Relaxed point defects in Ca3MgSe4 (P4/mmm)

Each is one defect in a periodic cell, named by the atoms that it adds and removes. Nearby atoms may have rearranged, and its site needn't be the most stable one. Unless it was free, the lattice is the bulk crystal's, which may come from another functional.

La in place of one Ca atom (Ca23LaMg8Se32, charge -1, atomic moments summing to 0.7 μB), loosely relaxed in r2SCAN+rVV10:
64
Lattice="-8.2368 -8.2368 0 8.2368 -8.2368 0 0 -8.2368 11.5691" pbc="T T T"
Ca -4.111 -12.359 0.014
Ca -0.003 -8.24 0.013
Ca 4.125 -8.238 0.014
Se 2.06 -6.179 0.017
Ca -0.005 -4.12 0.012
Ca -2.061 -14.417 2.927
La 2.078 -14.418 2.889
Ca -6.161 -10.297 2.919
Ca -2.042 -10.301 2.922
Ca 2.076 -10.299 2.92
Ca 6.196 -10.296 2.921
Ca -2.025 -6.18 2.92
Ca 2.074 -6.18 2.934
Se -0.027 -16.509 3.016
Se -4.105 -12.357 3.017
Se -0.028 -12.323 3.018
Se 4.189 -12.319 3.007
Se -4.047 -8.277 3.007
Se 0.022 -8.242 3.016
Se 4.132 -8.24 3.016
Se 0.023 -4.118 3.016
Se 2.062 -18.508 5.777
Mg -0.043 -16.503 5.821
Se -2.037 -14.42 5.782
Se 2.056 -14.42 5.839
Se 6.154 -14.415 5.779
Mg -4.124 -12.353 5.775
Mg -0.038 -12.314 5.819
Mg 4.145 -12.33 5.818
Se -2.06 -10.291 5.784
Se 2.059 -10.325 5.778
Se 6.177 -10.306 5.783
Mg -4.104 -8.264 5.817
Mg -0.003 -8.235 5.774
Mg 4.119 -8.235 5.774
Se 2.059 -6.179 5.769
Mg -0.004 -4.126 5.773
Se -0.02 -20.592 8.538
Se -4.136 -16.476 8.535
Se -4.135 -12.357 8.535
Se -0.02 -8.241 8.538
Ca -2.074 -18.534 8.636
Ca 2.045 -18.538 8.632
Se -0.02 -16.476 8.571
Se 4.101 -16.475 8.571
Ca -6.192 -14.416 8.595
Ca -2.075 -14.416 8.632
Ca 6.164 -14.417 8.632
Se -0.02 -12.357 8.57
Se 4.101 -12.357 8.57
Ca -2.075 -10.299 8.636
Ca 2.045 -10.295 8.632
Ca 2.043 -14.416 8.679
Se -6.172 -14.416 11.47
Se -2.05 -22.654 11.563
Ca 0.011 -20.587 11.554
Se -2.056 -18.539 11.561
Se 2.062 -18.526 11.562
Ca -4.118 -16.485 11.552
Se -2.062 -14.417 11.562
Ca -4.117 -12.347 11.552
Se -2.055 -10.293 11.56
Se 2.062 -10.309 11.561
Ca 0.012 -8.246 11.554
